Relaxed structures: amorphous SiO2/HfO2 with an oxide layer of 50% Ac and 50% Y

Each slab has the added oxide between SiO2 below and HfO2 above. Learned potentials melted, quenched and relaxed it. DFT then relaxed only its middle, for up to 12 steps.

A slab (Ac4Hf24O108Si24Y4), relaxed in r2SCAN:
164
Lattice="10.5 0 0 0 10.5 0 0 0 29" pbc="T T F"
O 6.117 7.909 5.138
O 3.55 8.438 5.077
O 8.722 7.001 5.309
O 0.806 8.001 5.271
O 2.307 5.9 5.518
O 5.354 0.035 5.736
Si 2.321 7.546 5.699
O 6.654 5.325 5.779
Si 4.986 8.916 5.763
Si 7.18 6.887 5.869
O 6.625 2.439 6.141
Si 10.06 7.42 6.175
O 7.717 10.283 6.605
Si 6.469 0.862 6.661
O 0.992 3.598 6.712
Si 6.401 3.985 6.722
Si 1.484 5.181 6.766
O 0.138 6.085 6.936
O 9.618 8.591 7.227
O 4.889 4.062 7.291
O 2.421 7.739 7.314
O 7.299 7.582 7.355
O 4.834 8.659 7.37
Si 8.091 9.01 7.592
O 7.447 4.266 7.921
Si 1.266 2.675 8.047
O 2.571 5.163 7.992
O 0.709 1.144 8.159
O 2.889 2.609 8.238
Si 3.432 8.661 8.164
O 2.777 10.134 8.157
O 6.251 1.048 8.286
Si 3.678 4.028 8.358
Si 1.547 0.1 9.106
O 7.798 9.497 9.092
O 0.694 3.486 9.315
Si 7.638 4.793 9.491
Si 7.078 0.398 9.561
O 3.606 8.19 9.675
O 0.625 9.419 9.681
O 7.874 6.326 9.785
O 3.902 4.407 9.88
O 8.202 1.414 10.051
O 8.744 3.899 10.278
O 6.335 4.296 10.368
O 2.14 0.762 10.458
O 6.181 10.306 10.775
Si 0.799 3.455 10.896
Si 4.986 4.912 10.927
O 5.115 6.552 11.016
O 10.462 7.323 11.091
Si 3.907 7.658 11.149
Si 8.608 2.535 11.158
Si 0.151 9.004 11.197
O 10.209 2.476 11.624
O 2.233 3.002 11.562
O 0.745 4.923 11.552
Ac 7.612 7.854 11.583
O 9.196 9.532 11.575
O 2.63 6.836 11.693
Si 2.713 1.447 11.79
O 4.284 1.091 11.915
Si 1.047 6.488 11.96
O 4.564 8.838 12.056
Si 5.292 10.345 12.175
O 4.487 4.396 12.35
O 7.633 2.437 12.406
O 1.169 9.105 12.421
O 2.115 1.248 13.254
O 6.248 10.424 13.447
O 0.795 6.353 13.544
Y 1.303 4.058 13.857
Si 4.643 4.704 13.93
O 8.325 7.953 14.073
O 5.416 6.083 14.182
Y 0.079 8.538 14.331
Hf 7.094 2.338 14.358
O 5.22 3.32 14.528
O 3.4 9.671 14.645
Si 2.431 0.429 14.679
O 3.188 4.745 14.715
O 7.993 3.934 14.771
O 0.916 0.004 15.063
O 8.379 1.082 15.19
Y 7.453 9.617 15.351
O 2.882 1.688 15.621
O 0.383 3.712 15.617
Ac 3.702 7.457 15.59
Ac 7.568 6.016 15.7
O 1.247 7.572 15.935
O 5.77 1.592 16.196
O 9.507 9.234 16.319
Hf 4.187 3.002 16.434
O 6.01 8.222 16.355
Ac 10.314 1.458 16.612
O 5.447 4.705 16.943
O 9.533 6.443 17.167
Y 0.955 5.118 17.287
Hf 0.352 8.364 17.53
O 2.445 3.422 17.631
O 2.896 6.184 17.55
O 7.656 2.753 17.9
O 1.592 9.915 17.948
O 7.417 10.139 17.879
Hf 6.256 1.337 18.115
O 7.275 6.7 18.265
Hf 6.095 8.505 18.396
O 4.638 2.458 18.46
O 4.755 10.097 18.642
Hf 5.806 5.323 18.774
O 9.838 4.421 18.908
O 0.751 6.737 18.876
O 4.784 7.151 19.003
O 9.69 1.257 19.159
Hf 9.138 6.356 19.168
O 9.526 8.476 19.165
Hf 2.905 10.123 19.433
Hf 2.818 6.472 19.52
Hf 8.641 2.989 19.587
Hf 3.036 3.208 19.552
Hf 8.565 10.123 19.663
O 4.278 4.799 19.853
O 2.208 1.387 20.042
O 7.356 4.716 19.997
O 7.185 1.312 20.067
O 1.816 4.741 20.078
O 2.307 8.376 20.104
O 7.097 8.668 20.114
O 3.221 3.098 21.722
O 8.47 3.095 21.721
O 3.221 6.587 21.721
O 8.47 6.592 21.72
O 3.224 10.088 21.716
O 8.476 10.09 21.72
O 0.691 3.091 21.911
O 5.941 3.092 21.915
O 0.692 6.59 21.912
O 5.942 6.59 21.917
O 0.696 10.091 21.919
O 5.947 10.089 21.909
Hf 1.808 1.342 22.201
Hf 7.059 1.342 22.197
Hf 1.811 4.841 22.203
Hf 7.06 4.841 22.203
Hf 1.811 8.339 22.199
Hf 7.062 8.34 22.202
Hf 4.473 3.091 23.308
Hf 9.722 3.091 23.305
Hf 4.473 6.589 23.308
Hf 9.724 6.59 23.306
Hf 4.476 10.088 23.3
Hf 9.723 10.089 23.308
O 0.367 1.342 23.73
O 3.176 1.343 23.672
O 5.618 1.338 23.722
O 8.424 1.344 23.673
O 0.371 4.838 23.729
O 3.177 4.848 23.681
O 5.621 4.837 23.733
O 8.428 4.848 23.678
O 0.373 8.338 23.728
O 3.18 8.341 23.671
O 5.623 8.342 23.729
O 8.43 8.342 23.678

A slab (Ac4Hf24O108Si24Y4), relaxed in r2SCAN:
164
Lattice="10.5 0 0 0 10.5 0 0 0 30" pbc="T T F"
O 10.174 3.996 5.444
O 0.719 6.55 5.512
O 10.313 9.225 5.605
O 7.575 3.194 5.746
O 9.475 1.37 5.835
O 2.319 4.42 5.822
O 6.128 1.006 5.922
O 4.923 3.544 6.097
Si 0.816 5 6.076
Si 9.132 2.937 6.152
Si 0.765 8.012 6.215
O 2.261 8.677 6.276
Si 6.217 2.586 6.423
O 4.152 6.164 6.365
Si 10.264 0.127 6.489
O 5.412 8.695 6.499
Si 3.755 4.588 6.595
O 3.888 0.28 6.675
O 1.303 0.606 6.705
Si 5.433 10.312 6.816
Si 2.505 10.096 7.078
Si 4.936 7.294 7.241
O 0.504 5.069 7.674
O 6.242 6.45 7.688
O 9.269 3.171 7.757
O 0.287 7.834 7.76
O 6.409 2.52 8.048
O 9.679 10.195 7.952
O 8.171 8.088 8.11
O 3.454 4.271 8.159
O 6.099 10.469 8.299
Si 9.75 4.507 8.542
O 4.032 7.667 8.545
Si 9.619 8.668 8.51
O 8.523 5.543 8.668
Si 7.463 6.754 8.681
O 2.544 9.824 8.67
Si 6.594 1.3 9.11
Si 3.197 8.609 9.486
O 8.138 1.374 9.605
Si 3.485 4.245 9.798
O 10.337 4.258 10.01
O 9.854 8.445 10.065
O 6.876 6.756 10.221
O 2.017 7.813 10.174
O 4.841 5.033 10.284
O 3.24 2.772 10.374
O 2.279 5.176 10.391
O 4.119 9.414 10.526
O 5.817 1.243 10.566
Si 0.63 7.953 10.957
O 10.348 1.289 11.095
Si 8.79 1.643 11.105
Si 0.855 4.944 11.088
Si 5.773 5.997 11.203
Ac 2.054 1.022 11.401
O 0.244 6.456 11.485
O 8.408 3.059 11.767
O 4.916 7.268 11.84
Si 4.621 8.83 11.965
O 7.95 0.547 12.064
Si 6.331 0.812 12.084
O 0.686 9.07 12.077
O 0.797 4.086 12.43
O 5.822 9.774 12.443
O 6.298 5.195 12.492
O 3.299 9.137 12.828
O 5.774 1.855 13.166
Y 9.301 4.204 13.314
Ac 9.473 8.462 13.645
O 1.79 0.351 14.004
Y 5.688 3.798 14.042
Si 2.51 9.371 14.225
O 9.058 6.238 14.255
O 1.43 8.209 14.549
O 9.809 2.63 14.71
O 9.364 10.327 15.193
Hf 0.344 1.1 15.306
O 3.72 9.338 15.331
O 7.356 4.413 15.355
O 4.086 3.655 15.569
O 6.89 8.338 15.788
Hf 8.361 6.197 16.19
O 9.483 7.931 16.359
O 2.446 1.752 16.536
O 7.249 0.994 16.61
O 1.394 9.958 16.621
Y 8.372 2.925 16.676
Hf 5.131 8.825 16.652
Si 3.119 3.304 16.783
Ac 1.499 7.487 16.846
Hf 8.178 9.643 16.78
O 9.644 4.866 16.925
O 10.263 1.677 17.119
O 1.896 4.33 17.09
Si 2.433 0.362 17.418
O 4.245 7.298 17.352
O 3.915 10.296 17.867
O 7.645 6.52 18.106
O 6.445 9.569 18.13
Y 5.723 1.328 18.239
O 3.927 2.969 18.194
O 6.793 3.173 18.357
Hf 0.414 4.438 18.568
O 9.14 10.078 18.579
O 0.14 6.509 18.703
O 1.815 0.394 18.948
O 9.318 3.078 18.918
Hf 10.463 1.261 19.036
Ac 5.402 6.465 19.427
O 1.267 2.782 19.532
O 2.132 8.273 19.606
O 2.157 5.138 19.716
Hf 8.64 6.573 19.917
O 6.852 1.157 20.117
Hf 7.729 3.114 20.116
Hf 3.179 3.244 20.103
Hf 3.29 9.849 20.156
Hf 7.919 9.952 20.187
O 7.349 5.03 20.339
O 7.324 8.069 20.302
Hf 1.215 6.747 20.45
O 4.05 1.296 20.474
O 10.066 5.088 20.602
O 4.59 8.499 20.617
O 9.428 1.098 20.693
O 4.545 4.566 20.663
O 9.978 8.039 20.693
O 3.153 3.03 22.253
O 8.404 3.032 22.258
O 3.145 6.516 22.256
O 8.395 6.516 22.258
O 3.152 10.02 22.255
O 8.404 10.02 22.256
O 0.427 3.022 22.448
O 0.428 10.017 22.444
O 5.678 3.025 22.45
O 0.421 6.518 22.452
O 5.671 6.524 22.457
O 5.674 10.021 22.451
Hf 4.563 1.275 22.739
Hf 9.814 1.269 22.738
Hf 4.557 4.773 22.743
Hf 9.804 4.769 22.743
Hf 4.557 8.271 22.743
Hf 9.809 8.267 22.74
Hf 1.895 3.021 23.835
Hf 7.146 3.024 23.84
Hf 1.89 6.517 23.84
Hf 7.141 6.522 23.843
Hf 1.894 10.017 23.835
Hf 7.144 10.021 23.837
O 3.185 1.273 24.204
O 8.437 1.274 24.204
O 3.181 4.77 24.214
O 8.431 4.773 24.219
O 3.182 8.269 24.21
O 8.434 8.27 24.209
O 0.747 1.267 24.263
O 5.997 1.273 24.266
O 0.74 4.768 24.269
O 5.99 4.773 24.272
O 0.743 8.27 24.268
O 5.993 8.276 24.273

A slab (Ac4Hf24O108Si24Y4), relaxed in r2SCAN:
164
Lattice="10.5 0 0 0 10.5 0 0 0 30" pbc="T T F"
O 3.506 0.895 5.34
O 6.03 0.002 5.467
O 0.724 1.404 5.49
O 8.492 1.073 5.568
O 3.828 8.836 5.779
Si 4.524 10.298 6.003
Si 2.151 1.126 6.223
Si 9.848 1.529 6.347
O 1.508 7.546 6.34
Si 7.138 0.727 6.413
O 7.426 4.479 6.396
O 4.62 3.964 6.452
O 1.972 4.996 6.549
O 9.909 5.659 6.63
O 9.697 3.078 6.754
Si 2.565 8.672 6.823
O 1.912 10.171 6.945
O 6.497 2.115 6.983
Si 0.924 6.165 7.014
O 2.488 2.455 7.119
Si 6.124 3.7 7.055
Si 3.104 3.962 7.119
Si 8.919 4.444 7.102
O 4.598 0.019 7.641
O 7.571 10.186 7.596
O 9.974 0.565 7.66
O 3.237 8.404 8.298
Si 8.942 10.105 8.479
O 6.092 4.233 8.598
O 3.309 4.565 8.585
O 0.801 6.593 8.584
O 8.658 4.427 8.721
O 9.435 8.549 8.713
Si 4.135 9.627 8.926
Si 7.326 4.23 9.57
Si 10.351 7.464 9.584
O 3.272 0.09 9.934
O 8.675 0.248 9.925
O 5.313 8.972 9.873
Si 3.233 5.037 10.138
O 7.521 2.781 10.248
O 9.44 6.492 10.505
O 1.022 7.888 10.643
O 1.687 5.04 10.738
O 7.15 5.397 10.672
O 3.408 6.619 10.662
O 4.328 4.166 10.947
Si 1.857 6.623 11.273
Si 8.361 0.031 11.493
Si 3.474 0.438 11.515
Si 8.504 5.696 11.542
Si 5.6 9.03 11.493
O 4.524 1.672 11.665
O 6.794 10.118 11.708
Si 7.901 2.917 11.812
O 8.938 4.166 12.016
Si 4.824 3.201 12.12
O 9.357 9.516 12.159
O 4.255 9.658 12.182
O 2.119 0.767 12.31
O 8.475 1.493 12.316
O 5.954 7.685 12.322
O 6.441 3.207 12.463
O 1.485 6.621 12.838
O 8.238 6.542 12.866
O 4.28 3.458 13.588
Si 6.914 7.205 13.582
Si 1.938 1.209 13.906
O 1.449 2.742 14.085
Y 9.59 9.44 14.251
O 7.472 8.512 14.353
Si 1.387 6.723 14.458
O 0.726 0.346 14.588
O 3.312 0.859 14.683
Ac 5.925 1.599 14.654
O 6.306 6.19 14.668
O 2.898 6.904 14.999
O 0.361 7.845 15.009
O 7.666 3.224 15.083
O 0.777 5.395 15.233
Ac 2.995 4.178 15.416
O 8.39 0.334 15.536
Ac 9.909 2.442 15.572
Ac 3.324 9.143 16.063
O 5.349 10.389 16.084
Y 6.907 4.779 16.22
Y 7.056 9.23 16.369
O 5.206 3.365 16.711
O 1.543 2.953 16.912
Y 10.402 6.479 17.025
O 8.888 4.459 17.281
O 8.771 8.007 17.279
O 5.328 8.024 17.371
O 1.601 7.827 17.556
O 3.47 1.852 18.667
O 7.047 2.179 18.728
Hf 5.114 3.097 18.714
O 0.554 4.963 18.729
Hf 1.717 3.139 18.804
O 3.458 4.46 18.805
O 6.652 4.725 18.771
O 7.001 9.944 18.788
O 10.245 2.318 18.858
Hf 8.572 3.46 19.021
O 3.435 9.501 19.002
O 10.476 10.001 18.967
Hf 8.749 8.798 19.115
Hf 5.394 8.579 19.214
Hf 1.523 8.604 19.337
O 10.156 7.449 19.603
O 7.278 7.563 19.804
O 4.902 6.895 20.183
Hf 3.457 0.637 20.37
Hf 6.963 0.819 20.426
Hf 6.715 5.792 20.441
O 1.981 6.965 20.433
Hf 10.377 0.889 20.473
O 1.705 1.79 20.452
O 5.195 1.82 20.468
Hf 3.444 5.556 20.485
Hf 0.218 5.771 20.478
O 8.72 4.869 20.636
O 8.622 1.996 20.742
O 5.261 9.844 20.919
O 8.692 9.907 20.923
O 1.727 4.431 20.977
O 5.173 4.476 20.966
O 1.707 9.853 20.992
O 3.455 0.484 22.595
O 6.959 0.485 22.597
O 10.46 0.486 22.591
O 3.447 5.736 22.588
O 6.951 5.735 22.584
O 10.462 5.735 22.588
O 3.458 3.208 22.788
O 6.963 3.21 22.785
O 10.461 3.209 22.79
O 3.454 8.46 22.789
O 6.956 8.459 22.78
O 10.455 8.46 22.783
Hf 1.709 4.326 23.076
Hf 5.208 4.325 23.07
Hf 8.712 4.324 23.072
Hf 1.705 9.577 23.076
Hf 5.206 9.577 23.079
Hf 8.707 9.577 23.075
Hf 3.46 1.739 24.179
Hf 6.961 1.742 24.179
Hf 10.461 1.738 24.179
Hf 3.452 6.987 24.173
Hf 6.954 6.989 24.168
Hf 10.455 6.991 24.173
O 8.714 0.446 24.549
O 1.705 5.697 24.55
O 5.202 5.696 24.538
O 8.705 5.699 24.539
O 1.707 0.446 24.551
O 5.209 0.447 24.552
O 1.711 2.888 24.606
O 5.212 2.889 24.599
O 8.71 2.889 24.606
O 1.701 8.139 24.603
O 5.207 8.136 24.601
O 8.702 8.139 24.6

A slab (Ac4Hf24O108Si24Y4), relaxed in r2SCAN:
164
Lattice="10.5 0 0 0 10.5 0 0 0 30" pbc="T T F"
O 4.682 3.587 5.482
O 3.889 1.062 5.566
O 7.399 4.626 5.594
O 5.248 6.187 5.56
O 4.439 8.883 5.656
O 2.062 2.992 5.919
O 0.279 1.008 5.999
Si 5.783 4.693 5.978
Si 3.622 2.554 6.205
O 9.86 3.636 6.17
O 9.553 6.292 6.328
O 8.658 9.953 6.255
Si 5.192 7.603 6.354
Si 4.602 10.347 6.364
O 6.201 0.14 6.531
Si 0.587 2.57 6.491
Si 8.778 4.847 6.495
O 6.732 8.081 6.631
O 0.325 8.695 6.766
Si 10.162 10.208 6.796
Si 7.301 9.563 7.034
Si 10.303 7.266 7.42
O 5.727 4.439 7.57
O 4.367 7.405 7.725
O 3.867 2.398 7.825
O 4.069 10.345 7.909
O 8.222 4.952 8.041
O 1.017 6.368 8.036
O 0.714 2.523 8.107
O 10.142 0.188 8.35
O 7.586 9.566 8.637
Si 6.739 4.906 8.728
O 9.318 7.638 8.664
Si 4.22 1.172 8.851
Si 10.347 1.604 9.118
O 3.365 5.635 9.186
Si 4.479 6.776 9.198
O 5.785 1.099 9.322
Si 1.756 5.643 9.332
O 8.911 2.272 9.442
O 5.94 6.117 9.454
O 1.532 4.08 9.771
Si 8.525 8.618 9.87
O 3.273 1.69 10.084
O 6.989 3.993 10.056
O 4.322 7.869 10.374
Si 6.792 0.345 10.456
O 0.751 1.627 10.485
Si 2.045 2.729 10.575
O 1.489 6.574 10.624
Si 8.046 2.907 10.658
O 7.531 7.683 10.722
O 8.299 10.2 10.655
O 10.058 8.504 10.793
O 7.085 1.769 11.319
O 5.64 10.038 11.26
Si 0.257 7.205 11.492
O 9.726 5.966 11.577
Si 4.45 8.968 11.611
O 9.012 3.504 11.785
O 2.437 3.156 12.045
Y 6.266 6.471 12.011
O 3.14 9.747 12.094
Ac 0.299 10.208 12.469
O 4.667 5.011 12.552
Si 9.214 4.886 12.666
Ac 4.88 2.589 12.877
O 0.899 7.705 12.869
O 4.962 8.079 12.871
O 7.733 5.331 13.22
Ac 2.453 5.329 13.545
O 8.577 10.071 13.461
O 10.197 4.698 13.938
O 7.366 2.064 14.284
O 1.768 0.265 14.422
Y 3.639 9.524 14.413
Si 8.359 0.783 14.453
O 9.896 1.387 14.646
O 3.226 3.296 14.583
O 4.929 0.749 14.705
O 5.679 3.56 15.313
Si 0.599 0.583 15.501
Ac 8.153 4.547 15.631
O 7.647 0.203 15.856
Si 4.118 3.714 15.861
O 3.735 8.082 15.882
O 0.007 9.657 15.942
Hf 6.107 1.607 16.044
O 3.72 5.21 16.203
O 8.037 6.764 16.555
Y 8.645 8.909 16.562
O 0.936 1.58 16.712
O 4.25 2.477 16.982
O 7.596 2.651 17.129
Y 3.923 6.954 17.607
O 6.726 8.628 18.052
O 5.928 0.781 18.332
O 9.348 0.123 18.423
O 5.985 5.733 18.415
O 2.059 8.028 18.374
O 2.521 0.133 18.486
O 9.412 5.442 18.492
O 2.232 5.488 18.492
O 9.545 8.006 18.455
Hf 0.721 1.239 18.632
Hf 7.67 6.867 18.607
Hf 3.974 1.521 18.824
Hf 7.907 1.601 18.793
Hf 0.643 6.748 18.959
O 9.78 2.576 19.188
O 2.105 2.557 19.291
O 4.358 8.368 19.633
O 4.451 3.217 19.756
Hf 6.044 9.462 19.814
O 7.423 3.173 19.944
Hf 2.611 4.355 20.026
Hf 5.885 4.574 20.046
Hf 2.518 9.216 19.955
Hf 9.248 4.264 20.073
Hf 9.433 9.316 20.083
O 7.672 8.231 20.29
O 0.666 0.154 20.432
O 4.247 0.311 20.468
O 7.701 0.307 20.458
O 0.652 5.24 20.502
O 7.697 5.626 20.491
O 0.663 8.07 20.471
O 4.167 5.588 20.569
O 2.435 4.345 22.161
O 5.934 4.345 22.16
O 9.429 4.347 22.163
O 2.445 9.595 22.157
O 5.946 9.595 22.162
O 9.44 9.597 22.158
O 2.438 1.624 22.351
O 5.939 1.623 22.358
O 9.438 1.627 22.354
O 2.439 6.874 22.355
O 5.941 6.874 22.357
O 9.44 6.874 22.356
Hf 0.688 0.512 22.637
Hf 4.188 0.51 22.641
Hf 7.689 0.51 22.644
Hf 0.688 5.761 22.643
Hf 4.189 5.761 22.642
Hf 7.688 5.759 22.645
Hf 2.435 3.096 23.744
Hf 5.935 3.098 23.746
Hf 9.435 3.097 23.748
Hf 2.442 8.348 23.743
Hf 5.943 8.348 23.747
Hf 9.442 8.348 23.744
O 0.68 4.392 24.117
O 4.184 4.395 24.118
O 7.678 4.392 24.121
O 0.691 9.643 24.11
O 4.193 9.646 24.118
O 7.694 9.644 24.12
O 0.687 1.949 24.168
O 7.687 1.95 24.172
O 4.183 1.952 24.166
O 0.692 7.201 24.171
O 4.19 7.204 24.166
O 7.692 7.2 24.172

A slab (Ac4Hf24O108Si24Y4), relaxed in r2SCAN:
164
Lattice="10.5 0 0 0 10.5 0 0 0 30" pbc="T T F"
O 6.951 3.549 5.489
O 6.337 0.711 5.559
O 8.089 6.135 5.815
O 4.456 2.57 5.86
O 9.718 8.455 5.872
Si 6.037 2.273 6.001
O 7.079 8.586 6.042
O 1.895 8.942 6.024
O 0.237 0.528 6.166
Si 8.378 7.651 6.407
O 2.039 2.406 6.497
Si 7.242 4.876 6.462
Si 0.393 9.435 6.465
O 4.548 9.423 6.531
Si 6.135 9.835 6.481
O 3.613 6.975 6.551
O 5.799 5.492 6.855
Si 3.227 8.515 6.879
O 9.952 2.892 6.987
Si 0.662 1.818 7.072
Si 3.451 2.865 7.116
O 3.433 4.455 7.398
Si 4.321 5.8 7.421
O 6.229 2.314 7.599
O 8.01 4.345 7.806
O 8.595 7.397 7.995
O 6.647 10.227 7.978
O 0.296 9.447 8.079
Si 8.977 3.139 8.27
O 3.767 2.085 8.533
O 2.76 8.645 8.453
Si 6.831 1.205 8.599
O 0.946 1.65 8.683
O 8.358 1.677 8.701
O 4.397 6.359 8.918
Si 1.286 8.733 9.14
O 0.512 7.299 9.317
Si 9.341 7.341 9.422
Si 2.438 1.782 9.547
O 10.023 3.764 9.456
O 2.031 5.118 9.636
O 6.034 1.212 9.967
O 8.666 6.033 10.112
Si 3.479 5.773 10.174
Si 0.872 4.199 10.288
O 9.095 8.61 10.422
O 3.282 0.801 10.536
O 1.097 9.432 10.608
O 1.75 2.814 10.658
O 4.354 4.467 10.669
Si 4.884 0.876 11.08
O 3.268 6.836 11.309
O 6.976 4.192 11.383
Si 7.677 5.751 11.375
Si 10.283 8.931 11.526
Si 5.369 3.84 11.72
O 6.554 6.792 11.666
O 0.52 4.741 11.796
O 5.003 2.285 11.918
O 5.241 10.066 11.852
O 0.196 7.473 12.169
O 8.79 5.607 12.596
O 9.842 9.966 12.647
Si 10.404 5.986 12.73
Ac 4.802 7.959 12.804
Ac 1.384 2.061 13.244
O 5.247 4.408 13.242
O 2.997 0.514 13.78
Ac 8.046 3.479 13.96
O 9.634 1.814 14.119
O 2.748 3.849 14.19
Y 8.222 10.351 14.237
O 0.319 5.902 14.26
O 6.754 1.586 14.527
Si 4.186 4.409 14.513
O 6.395 8.967 14.555
O 3.26 8.536 14.832
O 7.595 5.665 15.027
O 9.004 8.237 14.967
Si 3.163 10.14 15.093
O 4.559 5.881 15.15
O 4.913 3.538 15.744
Si 8.323 6.956 15.672
Ac 0.904 7.832 15.749
O 4.526 0.116 16.002
O 1.906 10.294 16.112
Hf 6.001 1.791 16.377
Hf 5.954 9.102 16.433
Hf 6.044 5.262 16.488
O 7.346 0.063 16.55
O 7.268 3.488 16.578
O 6.956 7.281 16.639
O 9.38 6.567 16.866
O 4.483 1.885 17.936
O 4.455 8.604 17.934
O 4.583 5.557 17.956
Y 2.983 0.108 18.128
O 1.766 8.544 18.238
O 1.72 1.922 18.262
O 7.333 5.361 18.301
O 1.887 5.556 18.267
O 9.521 8.977 18.254
O 6.913 1.731 18.365
O 9.443 1.798 18.353
Y 3.111 3.599 18.362
O 6.975 8.948 18.438
Hf 8.172 3.426 18.53
Hf 8.303 7.283 18.581
Hf 8.331 0.112 18.721
Hf 3.201 7.121 18.694
O 9.843 4.021 19.433
Hf 0.504 1.831 19.792
O 9.886 6.982 19.79
Hf 0.475 8.881 19.831
O 4.522 0.057 19.896
Hf 5.549 1.812 19.895
Y 5.758 5.347 19.906
Hf 0.683 5.385 19.917
O 4.512 3.516 19.998
Hf 5.636 8.889 19.952
O 1.77 0.079 20.191
O 9.798 0.088 20.15
O 4.498 7.211 20.178
O 7.163 3.451 20.28
O 1.765 3.608 20.332
O 7.157 7.212 20.322
O 7.081 0.109 20.379
O 1.891 7.147 20.376
O 0.7 1.858 22.007
O 5.949 1.859 22.013
O 0.7 5.359 22.008
O 5.949 5.358 22.014
O 0.701 8.858 22.009
O 5.95 8.858 22.013
O 3.227 1.853 22.209
O 8.475 1.854 22.209
O 3.227 5.354 22.207
O 8.476 5.354 22.208
O 3.228 8.854 22.205
O 8.478 8.853 22.209
Hf 2.115 0.103 22.492
Hf 7.364 0.102 22.498
Hf 2.115 3.604 22.492
Hf 7.363 3.604 22.497
Hf 2.115 7.104 22.491
Hf 7.364 7.104 22.497
Hf 4.7 1.852 23.598
Hf 9.952 1.853 23.593
Hf 4.699 5.353 23.597
Hf 9.951 5.353 23.594
Hf 4.699 8.852 23.596
Hf 9.952 8.852 23.595
O 0.747 0.107 23.965
O 3.555 0.103 24.02
O 5.995 0.105 23.97
O 8.807 0.103 24.021
O 0.747 3.605 23.964
O 3.554 3.604 24.02
O 5.996 3.605 23.971
O 8.807 3.604 24.02
O 0.748 7.106 23.966
O 3.554 7.103 24.019
O 5.995 7.106 23.971
O 8.806 7.103 24.022

A slab (Ac4Hf24O108Si24Y4), relaxed in r2SCAN:
164
Lattice="10.5 0 0 0 10.5 0 0 0 29" pbc="T T F"
O 7.549 8.555 5.03
O 9.002 6.321 5.211
O 10.416 8.448 5.167
O 5.518 10.246 5.374
O 6.22 2.295 5.561
Si 8.935 7.883 5.571
O 3.552 1.296 5.671
O 8.865 1.651 5.754
O 2.024 6.709 5.823
O 2.268 9.375 5.783
O 0.997 1.225 5.9
O 8.237 4.099 6.021
O 0.493 4.634 5.97
Si 5.123 1.172 6.051
Si 1.264 8.144 6.07
Si 6.49 9.203 6.109
Si 9.44 5.14 6.239
Si 2.34 0.419 6.305
Si 7.66 2.62 6.273
Si 10.136 1.412 6.724
Si 1.809 5.321 6.69
O 3.163 4.462 6.992
O 5.609 8.139 6.964
O 8.773 8.165 7.179
O 7.305 10.165 7.157
O 9.89 0.076 7.603
O 0.75 8.021 7.619
O 5.156 1.197 7.689
O 9.471 5.821 7.717
O 10.246 2.674 7.753
O 2.434 0.303 7.915
O 7.465 2.416 7.877
Si 8.641 9.618 7.881
O 1.423 5.681 8.243
O 5.323 3.706 8.389
Si 4.047 4.688 8.384
O 4.529 6.225 8.396
Si 0.167 6.698 8.415
Si 5.025 7.752 8.44
Si 6.013 2.256 8.586
O 3.753 8.69 8.857
Si 2.727 9.893 9.206
O 8.549 9.145 9.42
Si 10.156 2.546 9.461
O 6.123 8.102 9.578
O 3.286 4.651 9.839
O 1.3 9.411 9.848
O 10.267 7.146 9.89
O 9.074 1.366 10.004
O 1.164 2.143 10.013
O 9.583 3.913 10.034
O 6.37 1.713 10.079
O 3.276 0.401 10.362
O 2.258 7.161 10.421
Si 7.402 8.603 10.429
Si 0.94 8.084 10.671
Si 7.745 1.176 10.914
Si 2.575 5.641 10.953
Si 2.269 1.585 11.1
O 7.164 10.05 11.205
Y 9.742 5.475 11.413
O 7.77 7.304 11.37
O 3.521 2.498 11.624
O 1.248 4.984 11.551
O 6.115 5.062 11.826
O 3.485 6.002 12.247
O 0.419 8.085 12.152
O 1.572 0.875 12.346
O 7.696 1.774 12.38
Si 7.052 6.169 12.464
Ac 5.067 0.661 12.552
Y 4.387 4.138 12.847
O 8.36 5.378 13.075
O 6.309 7.075 13.573
Ac 2.353 7.789 13.675
O 3.859 9.746 13.914
O 5.491 2.589 14.001
O 2.731 3.289 14.228
Ac 8.159 3.119 14.612
Ac 1.421 1.021 14.67
O 0.214 3.431 14.871
O 1.725 5.76 15.05
Si 1.637 4.116 15.123
O 9.434 0.926 15.339
O 4.586 4.945 15.305
Hf 5.852 6.718 15.446
O 3.875 7.392 15.525
O 1.747 9.15 15.802
O 3.602 1.233 15.923
Hf 4.64 2.881 15.863
O 7.095 5.319 16.201
Y 4.133 9.623 16.204
O 6.165 8.489 16.255
O 6.603 2.291 16.364
O 2.381 3.941 16.622
Hf 3.115 5.857 16.648
Si 9.379 0.885 16.927
O 9.456 2.387 17.549
O 8.087 0.161 17.674
O 4.916 6.37 17.729
O 10.21 7.43 17.661
Hf 1.211 8.731 17.695
O 0.055 10.492 17.682
O 5.011 3.453 17.909
O 5.452 0.129 18.049
Hf 6.553 5.116 18.143
O 2.461 7.091 18.095
O 2.983 9.616 18.238
Y 6.756 8.737 18.33
Hf 6.756 1.776 18.364
O 7.655 6.628 18.714
O 7.607 3.665 18.896
O 2.909 1.704 19.448
Hf 9.499 7.044 19.433
Hf 4.07 0.107 19.536
Hf 9.494 3.184 19.507
Hf 3.887 3.358 19.621
O 2.854 5.03 19.596
Hf 3.959 6.682 19.572
Hf 9.494 10.453 19.593
O 8.161 1.47 19.841
O 10.19 5.106 19.842
O 8.347 8.829 19.753
O 5.104 8.567 19.904
O 0.4 8.722 19.911
O 5.444 1.768 20.018
O 5.412 5.22 20.002
O 0.194 1.652 20.058
O 4.244 3.41 21.661
O 9.496 3.413 21.651
O 4.245 6.907 21.661
O 9.497 6.905 21.651
O 4.249 10.406 21.659
O 9.5 10.405 21.651
O 1.526 10.402 21.85
O 1.524 3.401 21.853
O 6.771 3.406 21.856
O 1.524 6.901 21.855
O 6.773 6.904 21.857
O 6.774 10.404 21.852
Hf 0.414 1.651 22.135
Hf 5.661 1.654 22.145
Hf 0.41 5.152 22.138
Hf 5.659 5.155 22.146
Hf 0.413 8.65 22.136
Hf 5.662 8.655 22.144
Hf 2.994 3.4 23.245
Hf 8.249 3.405 23.239
Hf 2.996 6.901 23.245
Hf 8.25 6.903 23.24
Hf 2.996 10.401 23.242
Hf 8.25 10.403 23.237
O 4.292 1.654 23.616
O 9.544 1.657 23.605
O 4.289 5.155 23.619
O 9.542 5.157 23.612
O 4.292 8.653 23.616
O 9.544 8.653 23.607
O 1.849 1.649 23.666
O 7.104 1.654 23.666
O 1.848 5.149 23.668
O 7.102 5.154 23.669
O 1.849 8.653 23.667
O 7.103 8.656 23.667
